Relaxed structures: F-43m BAs(110) on P4mm BaTiO3(100)

5 cells of BAs(110) on 5 of BaTiO3(100), with [1-1-2] along [011]; the film is strained by +3.7% and −4.2% in the plane and +0.1% along its normal. The learned potential PET-MAD placed the film on the substrate, for up to three pairs of terminations. DFT then relaxed up to 6 Å on each side of the interface, with the rest of the substrate held and the rest of the film rigid, and the same atoms of each slab alone.

The interface (70 As, 70 B, 25 Ba, 75 O and 25 Ti atoms), relaxed in r2SCAN+rVV10:
265
Lattice="3.9762 4.0379 0 -11.9285 8.0758 0 0 0 57.6" pbc="T T F"
O 0.096 1.929 7.162
O -1.941 3.887 7.184
O 2.035 3.887 7.184
O -7.856 5.967 7.162
O -3.88 5.967 7.162
O 0.096 5.967 7.162
O -9.893 7.925 7.184
O -5.917 7.925 7.184
O -1.941 7.925 7.184
O -7.856 10.005 7.162
Ti -2.064 2.096 7.295
Ti 1.912 2.096 7.295
Ti -6.04 6.134 7.295
Ti -2.064 6.134 7.295
Ti -6.04 10.172 7.295
Ba -3.995 4.047 9.095
Ba -0.019 4.047 9.095
Ba 3.957 4.047 9.095
Ba -7.971 8.085 9.095
Ba -3.995 8.085 9.095
O -1.965 1.966 9.175
O -5.942 6.004 9.175
O -1.965 6.004 9.175
O -9.918 10.042 9.175
O -5.942 10.042 9.175
O 0.048 1.962 11.162
Ti -2.057 2.101 11.18
Ti 1.919 2.101 11.18
O -1.969 3.935 11.165
O 2.007 3.935 11.165
O -7.904 6 11.162
O -3.928 6 11.162
O 0.048 6 11.162
Ti -6.033 6.139 11.18
Ti -2.057 6.139 11.18
O -9.921 7.973 11.165
O -5.945 7.973 11.165
O -1.969 7.973 11.165
O -7.904 10.038 11.162
Ti -6.033 10.177 11.18
Ba 0 0.013 13.148
O -1.988 1.974 13.148
Ba -3.976 4.051 13.148
Ba 0 4.051 13.148
O -5.964 6.012 13.148
O -1.988 6.012 13.148
Ba -7.952 8.088 13.148
Ba -3.976 8.088 13.148
O -9.94 10.05 13.148
O -5.964 10.05 13.148
O 0 1.974 15.136
Ti -1.988 2.087 15.136
Ti 1.988 2.087 15.136
O -1.988 3.953 15.136
O 1.988 3.953 15.136
O -7.952 6.012 15.136
O -3.976 6.012 15.136
O 0 6.012 15.136
Ti -5.964 6.125 15.136
Ti -1.988 6.125 15.136
O -9.94 7.991 15.136
O -5.964 7.991 15.136
O -1.988 7.991 15.136
O -7.952 10.05 15.136
Ti -5.964 10.163 15.136
Ba 0 0.013 17.124
O -1.988 1.974 17.124
Ba -3.976 4.051 17.124
Ba 0 4.051 17.124
O -5.964 6.012 17.124
O -1.988 6.012 17.124
Ba -7.952 8.088 17.124
Ba -3.976 8.088 17.124
O -9.94 10.05 17.124
O -5.964 10.05 17.124
O 0 1.974 19.112
Ti -1.988 2.087 19.112
Ti 1.988 2.087 19.112
O -1.988 3.953 19.112
O 1.988 3.953 19.112
O -7.952 6.012 19.112
O -3.976 6.012 19.112
O 0 6.012 19.112
Ti -5.964 6.125 19.112
Ti -1.988 6.125 19.112
O -9.94 7.991 19.112
O -5.964 7.991 19.112
O -1.988 7.991 19.112
O -7.952 10.05 19.112
Ti -5.964 10.163 19.112
Ba 0.005 0.011 21.077
O -1.991 1.979 21.064
Ba -3.978 4.051 21.088
Ba 0.002 4.055 21.082
O -5.967 6.008 21.065
O -1.993 6.015 21.069
Ba -7.949 8.08 21.081
Ba -3.977 8.081 21.087
O -9.94 10.049 21.057
O -5.964 10.043 21.057
O -0.001 1.988 23.083
Ti -1.97 2.087 23.134
Ti 2.006 2.079 23.126
O -1.986 3.98 23.108
O 1.99 3.978 23.095
O -7.964 6.012 23.098
O -3.989 6.018 23.116
O -0.006 6.028 23.105
O -9.943 8.006 23.099
O -5.974 8.002 23.113
O -1.994 8.009 23.119
O -7.957 10.055 23.079
Ti -5.957 10.142 23.138
Ti -5.963 6.105 23.154
Ti -1.981 6.117 23.152
Ba 0.008 0.036 24.976
O -1.968 1.98 25.003
Ba -3.959 4.043 25.021
Ba 0.031 4.065 24.994
O -6 6.009 25.021
O -1.999 6.013 25.026
Ba -7.975 8.096 25.006
Ba -3.995 8.086 25.031
O -9.923 10.049 24.987
O -5.98 10.042 24.996
As 0.26 2.551 28.212
As -5.3 4.98 28.191
As -0.538 5.786 28.185
As -10.844 7.403 28.218
As -6.079 8.206 28.19
B -0.31 0.722 28.749
B -1.12 3.958 28.738
B -6.676 6.379 28.721
B -1.913 7.186 28.724
B -7.459 9.608 28.728
B 1.404 2.617 30.032
As -2.605 3.671 30.042
As 2.172 4.482 30.042
B -4.176 5.036 30.039
B 0.596 5.843 30.028
As -8.155 6.097 30.042
As -3.394 6.9 30.04
B -9.721 7.469 30.044
B -4.961 8.272 30.038
As -8.946 9.332 30.039
B -0.588 0.605 31.746
As 0.21 2.455 31.723
B -1.385 3.832 31.745
As -5.362 4.878 31.727
As -0.589 5.684 31.722
B -6.948 6.257 31.748
B -2.18 7.063 31.746
As -6.154 8.11 31.725
B -7.741 9.49 31.747
As -6.946 11.342 31.726
B 1.391 2.618 33.424
As -2.581 3.662 33.423
As 2.19 4.47 33.423
B -4.176 5.04 33.424
B 0.595 5.848 33.424
As -8.148 6.085 33.423
As -3.376 6.892 33.423
B -9.742 7.463 33.424
B -4.971 8.271 33.424
As -8.943 9.315 33.423
B -0.597 0.599 35.117
As 0.202 2.451 35.116
B -1.393 3.829 35.117
As -5.364 4.874 35.116
As -0.593 5.681 35.116
B -6.959 6.252 35.117
B -2.188 7.059 35.117
As -6.16 8.104 35.116
B -7.754 9.482 35.117
As -6.955 11.334 35.116
B 1.391 2.618 36.809
As -2.581 3.662 36.808
As 2.19 4.47 36.808
B -4.176 5.04 36.809
B 0.595 5.848 36.809
As -8.148 6.085 36.808
As -3.376 6.892 36.808
B -9.742 7.463 36.809
B -4.971 8.271 36.809
As -8.943 9.315 36.808
B -0.597 0.599 38.502
As 0.202 2.451 38.501
B -1.393 3.829 38.502
As -5.364 4.874 38.501
As -0.593 5.681 38.501
B -6.959 6.252 38.502
B -2.188 7.059 38.502
As -6.16 8.104 38.501
B -7.754 9.482 38.502
As -6.955 11.334 38.501
B 1.391 2.618 40.194
As -2.581 3.662 40.194
As 2.19 4.47 40.194
B -4.176 5.04 40.194
B 0.595 5.848 40.194
As -8.148 6.085 40.194
As -3.376 6.892 40.194
B -9.742 7.463 40.194
B -4.971 8.271 40.194
As -8.943 9.315 40.194
B -0.597 0.599 41.887
As 0.202 2.451 41.886
B -1.393 3.829 41.887
As -5.364 4.874 41.886
As -0.593 5.681 41.886
B -6.959 6.252 41.887
B -2.188 7.059 41.887
As -6.16 8.104 41.886
B -7.754 9.482 41.887
As -6.955 11.334 41.886
B 1.391 2.618 43.58
As -2.581 3.662 43.579
As 2.19 4.47 43.579
B -4.176 5.04 43.58
B 0.595 5.848 43.58
As -8.148 6.085 43.579
As -3.376 6.892 43.579
B -9.742 7.463 43.58
B -4.971 8.271 43.58
As -8.943 9.315 43.579
B -0.597 0.599 45.273
As 0.202 2.451 45.272
B -1.393 3.829 45.273
As -5.364 4.874 45.272
As -0.593 5.681 45.272
B -6.959 6.252 45.273
B -2.188 7.059 45.273
As -6.16 8.104 45.272
B -7.754 9.482 45.273
As -6.955 11.334 45.272
B 1.392 2.619 46.946
B -4.174 5.042 46.946
B 0.597 5.849 46.946
B -9.741 7.464 46.946
B -4.97 8.272 46.946
As -2.578 3.663 46.963
As 2.194 4.47 46.963
As -8.144 6.086 46.963
As -3.373 6.893 46.963
As -8.94 9.316 46.963
B -0.593 0.597 48.666
As 0.179 2.456 48.654
B -1.388 3.827 48.666
As -5.388 4.879 48.654
As -0.616 5.687 48.654
B -6.954 6.25 48.666
B -2.183 7.058 48.666
As -6.183 8.109 48.654
B -7.75 9.481 48.666
As -6.978 11.34 48.654
B 1.663 2.724 49.959
B -3.904 5.146 49.959
B 0.868 5.954 49.959
B -9.47 7.569 49.959
B -4.699 8.377 49.959
As -2.519 3.745 50.499
As 2.252 4.553 50.499
As -8.086 6.168 50.499
As -3.315 6.975 50.499
As -8.881 9.398 50.499

The strained slab of F-43m BAs(110) alone (70 As and 70 B atoms), relaxed in r2SCAN+rVV10:
140
Lattice="3.9762 4.0379 0 -11.9285 8.0758 0 0 0 35.84" pbc="T T F"
As 0.275 2.561 6.756
As -5.29 4.983 6.757
As -0.519 5.791 6.756
As -10.858 7.406 6.757
As -6.086 8.214 6.757
B -0.316 0.735 7.306
B -1.11 3.966 7.306
B -6.676 6.388 7.307
B -1.904 7.196 7.307
B -7.472 9.618 7.307
B 1.4 2.629 8.602
As -2.598 3.684 8.612
As 2.173 4.492 8.612
B -4.166 5.052 8.602
B 0.605 5.86 8.602
As -8.165 6.107 8.613
As -3.393 6.915 8.613
B -9.733 7.474 8.602
B -4.962 8.282 8.603
As -8.961 9.337 8.613
B -0.584 0.612 10.316
As 0.212 2.463 10.295
B -1.379 3.842 10.316
As -5.355 4.886 10.295
As -0.584 5.693 10.295
B -6.945 6.265 10.317
B -2.174 7.072 10.317
As -6.15 8.116 10.295
B -7.741 9.495 10.316
As -6.946 11.346 10.295
B 1.396 2.627 11.993
As -2.576 3.671 11.992
As 2.195 4.479 11.992
B -4.171 5.05 11.993
B 0.6 5.857 11.993
As -8.143 6.094 11.992
As -3.371 6.902 11.992
B -9.738 7.472 11.993
B -4.966 8.28 11.993
As -8.938 9.325 11.992
B -0.592 0.608 13.686
As 0.207 2.46 13.685
B -1.388 3.838 13.686
As -5.359 4.883 13.685
As -0.588 5.69 13.685
B -6.954 6.261 13.686
B -2.183 7.069 13.686
As -6.155 8.113 13.685
B -7.749 9.491 13.686
As -6.95 11.344 13.685
B 1.396 2.627 15.379
As -2.576 3.671 15.378
As 2.195 4.479 15.378
B -4.171 5.05 15.379
B 0.6 5.857 15.379
As -8.143 6.094 15.378
As -3.371 6.902 15.378
B -9.738 7.472 15.379
B -4.966 8.28 15.379
As -8.938 9.325 15.378
B -0.592 0.608 17.071
As 0.207 2.46 17.07
B -1.388 3.838 17.071
As -5.359 4.883 17.07
As -0.588 5.69 17.07
B -6.954 6.261 17.071
B -2.183 7.069 17.071
As -6.155 8.113 17.07
B -7.749 9.491 17.071
As -6.95 11.344 17.07
B 1.396 2.627 18.764
As -2.576 3.671 18.763
As 2.195 4.479 18.763
B -4.171 5.05 18.764
B 0.6 5.857 18.764
As -8.143 6.094 18.763
As -3.371 6.902 18.763
B -9.738 7.472 18.764
B -4.966 8.28 18.764
As -8.938 9.325 18.763
B -0.592 0.608 20.457
As 0.207 2.46 20.456
B -1.388 3.838 20.457
As -5.359 4.883 20.456
As -0.588 5.69 20.456
B -6.954 6.261 20.457
B -2.183 7.069 20.457
As -6.155 8.113 20.456
B -7.749 9.491 20.457
As -6.95 11.344 20.456
B 1.396 2.627 22.149
As -2.576 3.671 22.148
As 2.195 4.479 22.148
B -4.171 5.05 22.149
B 0.6 5.857 22.149
As -8.143 6.094 22.148
As -3.371 6.902 22.148
B -9.738 7.472 22.149
B -4.966 8.28 22.149
As -8.938 9.325 22.148
B -0.592 0.608 23.842
As 0.207 2.46 23.841
B -1.388 3.838 23.842
As -5.359 4.883 23.841
As -0.588 5.69 23.841
B -6.954 6.261 23.842
B -2.183 7.069 23.842
As -6.155 8.113 23.841
B -7.749 9.491 23.842
As -6.95 11.344 23.841
B 1.397 2.628 25.516
As -2.573 3.672 25.532
As 2.198 4.48 25.532
B -4.169 5.051 25.516
B 0.602 5.858 25.516
As -8.14 6.095 25.532
As -3.368 6.903 25.532
B -9.736 7.473 25.516
B -4.965 8.281 25.516
As -8.935 9.325 25.532
B -0.588 0.607 27.235
As 0.184 2.466 27.223
B -1.383 3.837 27.235
As -5.383 4.888 27.223
As -0.611 5.696 27.223
B -6.949 6.26 27.235
B -2.178 7.067 27.235
As -6.178 8.119 27.223
B -7.745 9.49 27.235
As -6.973 11.349 27.223
B 1.668 2.733 28.528
B -3.899 5.156 28.528
B 0.873 5.963 28.528
B -9.466 7.579 28.528
B -4.694 8.386 28.528
As -2.515 3.754 29.069
As 2.257 4.562 29.069
As -8.081 6.177 29.069
As -3.31 6.985 29.069
As -8.876 9.407 29.069

The interface (70 As, 70 B, 25 Ba, 75 O and 25 Ti atoms), relaxed in r2SCAN+rVV10:
265
Lattice="3.9762 4.0379 0 -11.9285 8.0758 0 0 0 56" pbc="T T F"
O -1.995 1.968 6.606
O -5.971 6.006 6.606
O -1.995 6.006 6.606
O -9.947 10.044 6.606
O -5.971 10.044 6.606
Ba 0.01 0.02 6.651
Ba -3.966 4.058 6.651
Ba 0.01 4.058 6.651
Ba -7.943 8.096 6.651
Ba -3.966 8.096 6.651
O -0.008 1.98 8.517
Ti -1.972 2.074 8.499
Ti 2.004 2.074 8.499
O -1.99 3.969 8.509
O 1.986 3.969 8.509
O -7.961 6.018 8.517
O -3.985 6.017 8.517
O -0.009 6.017 8.517
Ti -5.949 6.112 8.499
Ti -1.972 6.112 8.499
O -9.942 8.007 8.509
O -5.966 8.007 8.509
O -1.99 8.007 8.509
O -7.961 10.056 8.517
Ti -5.949 10.15 8.499
O -1.99 1.972 10.546
O -5.966 6.01 10.546
O -1.99 6.01 10.546
O -9.943 10.048 10.546
O -5.966 10.048 10.546
Ba 0.004 0.014 10.557
Ba -3.973 4.052 10.557
Ba 0.004 4.052 10.557
Ba -7.949 8.089 10.557
Ba -3.973 8.089 10.557
O 0 1.974 12.517
Ti -1.988 2.087 12.517
Ti 1.988 2.087 12.517
O -1.988 3.953 12.517
O 1.988 3.953 12.517
O -7.952 6.012 12.517
O -3.976 6.012 12.517
O 0 6.012 12.517
Ti -5.964 6.125 12.517
Ti -1.988 6.125 12.517
O -9.94 7.991 12.517
O -5.964 7.991 12.517
O -1.988 7.991 12.517
O -7.952 10.05 12.517
Ti -5.964 10.163 12.517
Ba 0 0.013 14.505
O -1.988 1.974 14.505
Ba -3.976 4.051 14.505
Ba 0 4.051 14.505
O -5.964 6.012 14.505
O -1.988 6.012 14.505
Ba -7.952 8.088 14.505
Ba -3.976 8.088 14.505
O -9.94 10.05 14.505
O -5.964 10.05 14.505
O 0 1.974 16.493
Ti -1.988 2.087 16.493
Ti 1.988 2.087 16.493
O -1.988 3.953 16.493
O 1.988 3.953 16.493
O -7.952 6.012 16.493
O -3.976 6.012 16.493
O 0 6.012 16.493
Ti -5.964 6.125 16.493
Ti -1.988 6.125 16.493
O -9.94 7.991 16.493
O -5.964 7.991 16.493
O -1.988 7.991 16.493
O -7.952 10.05 16.493
Ti -5.964 10.163 16.493
Ba 0 0.013 18.481
O -1.988 1.974 18.481
Ba -3.976 4.051 18.481
Ba 0 4.051 18.481
O -5.964 6.012 18.481
O -1.988 6.012 18.481
Ba -7.952 8.088 18.481
Ba -3.976 8.088 18.481
O -9.94 10.05 18.481
O -5.964 10.05 18.481
Ti -2.041 2.103 20.429
Ti 1.93 2.092 20.44
Ti -2.042 6.157 20.447
O 0.032 1.959 20.454
O -1.969 3.938 20.455
O 2 3.931 20.459
O -7.916 6.009 20.48
O -3.932 6.017 20.464
O 0.04 6.009 20.453
Ti -6.022 6.15 20.474
O -9.931 7.971 20.473
O -5.95 7.989 20.469
O -1.967 7.988 20.461
O -7.922 10.034 20.47
Ti -6.027 10.168 20.467
O -1.994 1.963 22.432
O -1.976 6.014 22.445
O -9.966 10.04 22.448
Ba -3.952 4.085 22.494
Ba -0.003 4.054 22.497
O -5.951 6.012 22.46
Ba -3.969 8.119 22.537
O -5.989 10.033 22.484
Ba -7.957 12.093 22.53
Ba -7.959 8.064 22.567
Ti -1.939 2.107 24.284
Ti 1.989 2.101 24.311
Ti -1.862 6.186 24.333
O -0.09 1.927 24.399
O -2.025 3.908 24.4
O 1.916 3.905 24.444
O -0.03 5.99 24.409
Ti -5.808 6.139 24.394
O -5.997 7.917 24.436
O -1.98 7.98 24.365
Ti -5.912 10.16 24.397
O -8.081 5.973 24.517
O -3.991 6.016 24.484
O -10.019 7.915 24.467
O -8.115 9.992 24.46
As -0.078 0.259 27.136
As -0.885 3.476 27.145
As -6.502 5.862 27.127
As -7.223 9.163 27.108
As -1.759 6.654 27.188
B -7.845 7.327 27.609
B -1.469 1.649 27.695
B -2.312 4.824 27.707
B -3.132 8.08 27.657
B -8.621 10.553 27.669
As 1.815 2.161 28.98
B 0.236 3.512 28.991
As -3.799 4.562 28.99
As 1.005 5.381 28.977
B -5.355 5.941 28.96
B -0.572 6.737 28.977
As -9.315 7.021 28.968
As -4.588 7.811 28.989
B -10.894 8.374 28.981
B -6.136 9.191 28.977
As -0.16 0.135 30.668
B -1.757 1.51 30.688
As -0.961 3.358 30.671
B -2.559 4.734 30.686
As -6.536 5.785 30.66
As -1.766 6.584 30.665
B -8.117 7.171 30.683
B -3.352 7.968 30.684
As -7.32 9.025 30.668
B -8.91 10.399 30.69
As 1.813 2.151 32.362
B 0.218 3.529 32.362
As -3.753 4.574 32.362
As 1.018 5.381 32.362
B -5.348 5.952 32.362
B -0.577 6.759 32.362
As -9.32 6.996 32.362
As -4.549 7.804 32.362
B -10.915 8.375 32.362
B -6.144 9.182 32.362
As -0.175 0.132 34.054
B -1.77 1.51 34.055
As -0.97 3.362 34.054
B -2.565 4.74 34.055
As -6.537 5.785 34.054
As -1.765 6.593 34.054
B -8.132 7.163 34.055
B -3.36 7.971 34.055
As -7.332 9.015 34.054
B -8.927 10.394 34.055
As 1.813 2.151 35.747
B 0.218 3.529 35.748
As -3.753 4.574 35.747
As 1.018 5.381 35.747
B -5.348 5.952 35.748
B -0.577 6.759 35.748
As -9.32 6.996 35.747
As -4.549 7.804 35.747
B -10.915 8.375 35.748
B -6.144 9.182 35.748
As -0.175 0.132 37.44
B -1.77 1.51 37.441
As -0.97 3.362 37.44
B -2.565 4.74 37.441
As -6.537 5.785 37.44
As -1.765 6.593 37.44
B -8.132 7.163 37.441
B -3.36 7.971 37.441
As -7.332 9.015 37.44
B -8.927 10.394 37.441
As 1.813 2.151 39.132
B 0.218 3.529 39.133
As -3.753 4.574 39.132
As 1.018 5.381 39.132
B -5.348 5.952 39.133
B -0.577 6.759 39.133
As -9.32 6.996 39.132
As -4.549 7.804 39.132
B -10.915 8.375 39.133
B -6.144 9.182 39.133
As -0.175 0.132 40.825
B -1.77 1.51 40.826
As -0.97 3.362 40.825
B -2.565 4.74 40.826
As -6.537 5.785 40.825
As -1.765 6.593 40.825
B -8.132 7.163 40.826
B -3.36 7.971 40.826
As -7.332 9.015 40.825
B -8.927 10.394 40.826
As 1.813 2.151 42.518
B 0.218 3.529 42.519
As -3.753 4.574 42.518
As 1.018 5.381 42.518
B -5.348 5.952 42.519
B -0.577 6.759 42.519
As -9.32 6.996 42.518
As -4.549 7.804 42.518
B -10.915 8.375 42.519
B -6.144 9.182 42.519
As -0.175 0.132 44.21
B -1.77 1.51 44.211
As -0.97 3.362 44.21
B -2.565 4.74 44.211
As -6.537 5.785 44.21
As -1.765 6.593 44.21
B -8.132 7.163 44.211
B -3.36 7.971 44.211
As -7.332 9.015 44.21
B -8.927 10.394 44.211
As 1.816 2.152 45.901
B 0.22 3.53 45.885
As -3.75 4.574 45.901
As 1.021 5.382 45.901
B -5.347 5.953 45.885
B -0.575 6.761 45.885
As -9.317 6.997 45.901
As -4.546 7.805 45.901
B -10.913 8.376 45.885
B -6.142 9.183 45.885
As -0.198 0.138 47.593
B -1.765 1.509 47.604
As -0.993 3.368 47.593
B -2.56 4.739 47.604
As -6.56 5.791 47.593
As -1.789 6.598 47.593
B -8.127 7.162 47.604
B -3.356 7.969 47.604
As -7.355 9.021 47.593
B -8.922 10.392 47.604
B 0.49 3.635 48.897
B -5.076 6.058 48.897
B -0.305 6.866 48.897
B -10.643 8.481 48.897
B -5.871 9.288 48.897
As 1.875 2.234 49.438
As -3.692 4.657 49.438
As 1.079 5.464 49.438
As -9.259 7.079 49.438
As -4.487 7.887 49.438
